Relaxed surfaces of H3Ni4 (I4/mmm)

Miller indices refer to the conventional cell with roughly a = 3.6 Å, c = 7.3 Å. A slab's termination, or an adsorbate's site, needn't be the most stable one. Unless it was free, the lattice is the bulk crystal's, which may come from another functional.

A (112) slab with O added as an adsorbate (24 H, 32 Ni and 1 O atoms), relaxed in RPBE with the first 31 atoms held:
57
Lattice="5.2463 0 0 0 9.0831 0 0 0 22.5454" pbc="T T F"
H 1.347 0.79 5.949
H 3.923 5.287 5.951
H 2.624 7.554 5.957
Ni 0.031 0.051 6.844
Ni 1.353 2.227 6.85
Ni 2.648 4.545 6.844
Ni 5.214 4.581 6.85
Ni 1.366 6.796 6.85
Ni 3.895 6.787 6.794
Ni 2.613 9.065 6.79
Ni 3.882 2.238 6.887
H 1.302 3.787 7.604
H 3.973 8.352 7.71
H 5.221 1.544 7.798
H 3.934 3.75 7.784
H 0.031 6.103 7.76
H 1.303 8.31 7.825
Ni 5.245 7.56 8.937
Ni 1.317 0.75 8.977
Ni 3.938 0.742 8.955
Ni 0.001 3.024 8.957
Ni 2.618 3.033 8.959
Ni 1.308 5.296 8.954
Ni 3.934 5.299 8.983
Ni 2.629 7.573 8.964
H 1.302 2.267 10.014
H 3.944 2.267 10.032
H 2.618 4.54 10.022
H 1.305 6.808 10.034
H 3.941 6.809 10.012
H 2.628 9.078 10.024
Ni 2.622 1.505 11.089
Ni 5.243 1.529 11.127
Ni 1.315 3.78 11.095
Ni 3.934 3.777 11.071
Ni 2.619 6.048 11.065
Ni 0.002 6.062 11.088
Ni 1.323 8.327 11.07
Ni 3.921 8.329 11.091
H 1.265 0.711 12.094
H 3.994 0.679 12.168
H 3.959 5.313 12.207
H 0.02 2.976 12.279
H 1.312 5.264 12.291
H 5.229 7.491 12.261
Ni 5.238 4.512 13.167
Ni 2.662 4.601 13.238
Ni 1.357 6.823 13.224
Ni 3.881 6.832 13.18
Ni 0.018 8.997 13.153
Ni 2.613 0.014 13.347
Ni 1.34 2.306 13.275
Ni 3.909 2.307 13.334
H 3.979 3.859 14.086
H 2.624 6.079 14.091
H 1.264 8.258 14.086
O 2.589 1.564 14.381

A (112) slab with O added as an adsorbate (24 H, 32 Ni and 1 O atoms), relaxed in RPBE with the first 31 atoms held:
57
Lattice="5.2463 0 0 0 9.0831 0 0 0 22.5454" pbc="T T F"
H 1.347 0.79 5.949
H 3.923 5.287 5.951
H 2.624 7.554 5.957
Ni 0.031 0.051 6.844
Ni 1.353 2.227 6.85
Ni 2.648 4.545 6.844
Ni 5.214 4.581 6.85
Ni 1.366 6.796 6.85
Ni 3.895 6.787 6.794
Ni 2.613 9.065 6.79
Ni 3.882 2.238 6.887
H 1.302 3.787 7.604
H 3.973 8.352 7.71
H 5.221 1.544 7.798
H 3.934 3.75 7.784
H 0.031 6.103 7.76
H 1.303 8.31 7.825
Ni 5.245 7.56 8.937
Ni 1.317 0.75 8.977
Ni 3.938 0.742 8.955
Ni 0.001 3.024 8.957
Ni 2.618 3.033 8.959
Ni 1.308 5.296 8.954
Ni 3.934 5.299 8.983
Ni 2.629 7.573 8.964
H 1.302 2.267 10.014
H 3.944 2.267 10.032
H 2.618 4.54 10.022
H 1.305 6.808 10.034
H 3.941 6.809 10.012
H 2.628 9.078 10.024
Ni 2.63 1.502 11.085
Ni 5.245 1.511 11.106
Ni 1.315 3.78 11.12
Ni 3.932 3.788 11.058
Ni 2.629 6.051 11.093
Ni 5.242 6.056 11.078
Ni 1.327 8.312 11.1
Ni 3.943 8.342 11.142
H 1.31 0.725 11.868
H 0.008 7.553 12.002
H 0.053 3.009 12.244
H 3.95 5.322 12.23
H 1.291 5.238 12.328
H 3.979 0.744 12.374
Ni 3.897 2.349 13.151
Ni 5.22 4.5 13.197
Ni 1.321 6.775 13.227
Ni 3.911 6.83 13.237
Ni 2.653 0.003 13.271
Ni 1.348 2.296 13.275
Ni 2.654 4.574 13.256
Ni 0.029 9.023 13.348
H 3.906 3.756 14.091
H 2.613 6.097 14.095
H 5.213 7.424 14.122
O 1.376 0.801 14.334

A (112) slab with O added as an adsorbate (24 H, 32 Ni and 1 O atoms), relaxed in RPBE with the first 31 atoms held:
57
Lattice="5.2463 0 0 0 9.0831 0 0 0 22.5454" pbc="T T F"
H 1.347 0.79 5.949
H 3.923 5.287 5.951
H 2.624 7.554 5.957
Ni 0.031 0.051 6.844
Ni 1.353 2.227 6.85
Ni 2.648 4.545 6.844
Ni 5.214 4.581 6.85
Ni 1.366 6.796 6.85
Ni 3.895 6.787 6.794
Ni 2.613 9.065 6.79
Ni 3.882 2.238 6.887
H 1.302 3.787 7.604
H 3.973 8.352 7.71
H 5.221 1.544 7.798
H 3.934 3.75 7.784
H 0.031 6.103 7.76
H 1.303 8.31 7.825
Ni 5.245 7.56 8.937
Ni 1.317 0.75 8.977
Ni 3.938 0.742 8.955
Ni 0.001 3.024 8.957
Ni 2.618 3.033 8.959
Ni 1.308 5.296 8.954
Ni 3.934 5.299 8.983
Ni 2.629 7.573 8.964
H 1.302 2.267 10.014
H 3.944 2.267 10.032
H 2.618 4.54 10.022
H 1.305 6.808 10.034
H 3.941 6.809 10.012
H 2.628 9.078 10.024
Ni 2.628 1.495 11.105
Ni 5.24 1.513 11.081
Ni 1.297 3.782 11.069
Ni 3.93 3.794 11.085
Ni 2.615 6.041 11.123
Ni 5.234 6.061 11.146
Ni 1.321 8.307 11.078
Ni 3.927 8.312 11.055
H 1.305 5.256 12.022
H 5.241 7.632 11.95
H 1.308 0.76 12.306
H 3.936 0.797 12.322
H 0.025 2.993 12.271
H 3.921 5.339 12.308
Ni 1.343 2.272 13.157
Ni 3.906 2.313 13.192
Ni 2.595 4.475 13.226
Ni 5.226 4.489 13.241
Ni 0.001 9.057 13.156
Ni 2.621 0.033 13.254
Ni 3.913 6.853 13.306
Ni 1.306 6.768 13.412
H 3.883 3.743 14.11
H 1.289 5.11 14.132
H 5.233 7.584 14.087
O 2.634 7.654 14.351

A (112) slab with O added as an adsorbate (24 H, 32 Ni and 1 O atoms), relaxed in RPBE with the first 31 atoms held:
57
Lattice="5.2463 0 0 0 9.0831 0 0 0 22.5454" pbc="T T F"
H 1.347 0.79 5.949
H 3.923 5.287 5.951
H 2.624 7.554 5.957
Ni 0.031 0.051 6.844
Ni 1.353 2.227 6.85
Ni 2.648 4.545 6.844
Ni 5.214 4.581 6.85
Ni 1.366 6.796 6.85
Ni 3.895 6.787 6.794
Ni 2.613 9.065 6.79
Ni 3.882 2.238 6.887
H 1.302 3.787 7.604
H 3.973 8.352 7.71
H 5.221 1.544 7.798
H 3.934 3.75 7.784
H 0.031 6.103 7.76
H 1.303 8.31 7.825
Ni 5.245 7.56 8.937
Ni 1.317 0.75 8.977
Ni 3.938 0.742 8.955
Ni 0.001 3.024 8.957
Ni 2.618 3.033 8.959
Ni 1.308 5.296 8.954
Ni 3.934 5.299 8.983
Ni 2.629 7.573 8.964
H 1.302 2.267 10.014
H 3.944 2.267 10.032
H 2.618 4.54 10.022
H 1.305 6.808 10.034
H 3.941 6.809 10.012
H 2.628 9.078 10.024
Ni 0.003 1.514 11.127
Ni 2.624 1.493 11.08
Ni 1.306 3.782 11.076
Ni 3.933 3.779 11.09
Ni 2.613 6.032 11.119
Ni 5.245 6.069 11.063
Ni 1.311 8.31 11.063
Ni 3.934 8.313 11.092
H 1.317 0.761 12.233
H 1.317 5.282 12.189
H 3.915 5.259 12.194
H 5.203 7.559 12.184
H 5.237 3.025 12.281
H 3.934 0.705 12.383
Ni 1.314 2.274 13.232
Ni 3.925 2.26 13.238
Ni 0.001 4.589 13.157
Ni 3.912 6.789 13.247
Ni 0.025 9.025 13.18
Ni 2.6 8.994 13.176
Ni 2.614 4.55 13.316
Ni 1.307 6.817 13.313
H 5.221 6.046 14.078
H 2.625 6.099 14.105
H 1.321 8.34 14.099
O 2.617 2.98 14.303

A (112) slab with CO added as an adsorbate (1 C, 24 H, 32 Ni and 1 O atoms), relaxed in RPBE with the first 31 atoms held:
58
Lattice="5.2463 0 0 0 9.0831 0 0 0 22.5454" pbc="T T F"
H 1.347 0.79 5.949
H 3.923 5.287 5.951
H 2.624 7.554 5.957
Ni 0.031 0.051 6.844
Ni 1.353 2.227 6.85
Ni 2.648 4.545 6.844
Ni 5.214 4.581 6.85
Ni 1.366 6.796 6.85
Ni 3.895 6.787 6.794
Ni 2.613 9.065 6.79
Ni 3.882 2.238 6.887
H 1.302 3.787 7.604
H 3.973 8.352 7.71
H 5.221 1.544 7.798
H 3.934 3.75 7.784
H 0.031 6.103 7.76
H 1.303 8.31 7.825
Ni 5.245 7.56 8.937
Ni 1.317 0.75 8.977
Ni 3.938 0.742 8.955
Ni 0.001 3.024 8.957
Ni 2.618 3.033 8.959
Ni 1.308 5.296 8.954
Ni 3.934 5.299 8.983
Ni 2.629 7.573 8.964
H 1.302 2.267 10.014
H 3.944 2.267 10.032
H 2.618 4.54 10.022
H 1.305 6.808 10.034
H 3.941 6.809 10.012
H 2.628 9.078 10.024
Ni 0.014 1.491 11.083
Ni 2.619 1.484 11.082
Ni 1.308 3.767 11.076
Ni 3.938 3.78 11.092
Ni 2.622 6.063 11.094
Ni 5.241 6.082 11.083
Ni 1.295 8.337 11.13
Ni 3.959 8.333 11.088
H 3.945 0.734 12
H 1.294 5.297 11.988
H 0.052 3.006 12.237
H 3.923 5.348 12.293
Ni 1.365 2.256 13.117
Ni 3.914 2.272 13.244
Ni 2.612 4.516 13.209
Ni 5.241 4.523 13.201
Ni 1.309 6.804 13.216
Ni 3.933 6.869 13.155
Ni 2.652 0.027 13.284
Ni 5.23 0.026 13.267
H 1.315 0.796 13.962
H 0.002 7.537 13.963
H 2.619 7.532 13.969
H 3.899 3.775 14.064
H 1.31 5.255 14.074
C 3.951 0.872 14.583
O 3.958 0.847 15.767

A (112) slab with CO added as an adsorbate (1 C, 24 H, 32 Ni and 1 O atoms), relaxed in RPBE with the first 31 atoms held:
58
Lattice="5.2463 0 0 0 9.0831 0 0 0 22.5454" pbc="T T F"
H 1.347 0.79 5.949
H 3.923 5.287 5.951
H 2.624 7.554 5.957
Ni 0.031 0.051 6.844
Ni 1.353 2.227 6.85
Ni 2.648 4.545 6.844
Ni 5.214 4.581 6.85
Ni 1.366 6.796 6.85
Ni 3.895 6.787 6.794
Ni 2.613 9.065 6.79
Ni 3.882 2.238 6.887
H 1.302 3.787 7.604
H 3.973 8.352 7.71
H 5.221 1.544 7.798
H 3.934 3.75 7.784
H 0.031 6.103 7.76
H 1.303 8.31 7.825
Ni 5.245 7.56 8.937
Ni 1.317 0.75 8.977
Ni 3.938 0.742 8.955
Ni 0.001 3.024 8.957
Ni 2.618 3.033 8.959
Ni 1.308 5.296 8.954
Ni 3.934 5.299 8.983
Ni 2.629 7.573 8.964
H 1.302 2.267 10.014
H 3.944 2.267 10.032
H 2.618 4.54 10.022
H 1.305 6.808 10.034
H 3.941 6.809 10.012
H 2.628 9.078 10.024
Ni 2.634 1.496 11.114
Ni 5.238 1.508 11.107
Ni 1.312 3.779 11.054
Ni 3.918 3.757 11.084
Ni 2.613 6.04 11.081
Ni 0.002 6.057 11.101
Ni 1.31 8.34 11.081
Ni 3.94 8.338 11.084
H 5.241 3.042 11.954
H 1.322 0.791 12.262
H 1.27 5.299 12.271
H 3.957 5.268 12.267
H 5.204 7.526 12.277
Ni 5.238 4.487 13.16
Ni 1.35 6.832 13.231
Ni 3.875 6.794 13.176
Ni 0.007 9.048 13.177
Ni 2.642 9.044 13.177
Ni 1.347 2.328 13.261
Ni 3.896 2.253 13.312
Ni 2.617 4.529 13.254
H 3.948 0.66 13.996
H 1.328 8.335 14.045
H 0 2.99 14.059
H 2.623 6.055 14.079
C 2.61 3.058 14.566
O 2.596 3.075 15.755

A (112) slab (24 H and 32 Ni atoms), relaxed in RPBE with the first 31 atoms held:
56
Lattice="5.2463 0 0 0 9.0831 0 0 0 22.5454" pbc="T T F"
H 1.347 0.79 5.949
H 3.923 5.287 5.951
H 2.624 7.554 5.957
Ni 0.031 0.051 6.844
Ni 1.353 2.227 6.85
Ni 2.648 4.545 6.844
Ni 5.214 4.581 6.85
Ni 1.366 6.796 6.85
Ni 3.895 6.787 6.794
Ni 2.613 9.065 6.79
Ni 3.882 2.238 6.887
H 1.302 3.787 7.604
H 3.973 8.352 7.71
H 5.221 1.544 7.798
H 3.934 3.75 7.784
H 0.031 6.103 7.76
H 1.303 8.31 7.825
Ni 5.245 7.56 8.937
Ni 1.317 0.75 8.977
Ni 3.938 0.742 8.955
Ni 0.001 3.024 8.957
Ni 2.618 3.033 8.959
Ni 1.308 5.296 8.954
Ni 3.934 5.299 8.983
Ni 2.629 7.573 8.964
H 1.302 2.267 10.014
H 3.944 2.267 10.032
H 2.618 4.54 10.022
H 1.305 6.808 10.034
H 3.941 6.809 10.012
H 2.628 9.078 10.024
Ni 0.011 1.489 11.082
Ni 2.621 1.49 11.08
Ni 1.302 3.77 11.08
Ni 3.933 3.793 11.074
Ni 2.62 6.062 11.102
Ni 5.238 6.079 11.091
Ni 1.294 8.322 11.083
Ni 3.958 8.338 11.081
H 1.292 5.295 11.997
H 0.046 3.004 12.265
H 3.918 5.369 12.311
H 3.938 0.754 12.36
Ni 1.365 2.236 13.128
Ni 0.047 9.059 13.142
Ni 3.907 2.317 13.156
Ni 2.606 4.518 13.217
Ni 5.236 4.526 13.212
Ni 1.306 6.795 13.237
Ni 3.93 6.892 13.166
Ni 2.584 9.067 13.154
H 1.316 0.79 13.97
H 2.63 7.576 13.977
H 5.23 7.577 13.975
H 3.893 3.761 14.063
H 1.306 5.253 14.087
